Relaxed crystal structures

Sr2In7 (P-3m1), relaxed in r2SCAN:
{"group": "P-3m1", "cell": {"a": 6.681, "c": 6.602}, "sites": [["Sr", "2d", "1/3", "2/3", 0.1407], ["In", "1a", 0, 0, 0], ["In", "6i", 0.1787, 0.8213, 0.666]]}

BaIn6 (Cmmm), relaxed in r2SCAN:
{"group": "Cmmm", "cell": {"a": 5.452, "b": 15.108, "c": 5.072}, "sites": [["Ba", "2a", 0, 0, 0], ["In", "4j", 0, 0.4046, 0.5], ["In", "4j", 0, 0.1809, 0.5], ["In", "4i", 0, 0.2993, 0]]}

Ba2In7 (P-3m1), relaxed in r2SCAN:
{"group": "P-3m1", "cell": {"a": 6.811, "c": 6.72}, "sites": [["Ba", "2d", "1/3", "2/3", 0.1441], ["In", "1a", 0, 0, 0], ["In", "6i", 0.1777, 0.8223, 0.6607]]}
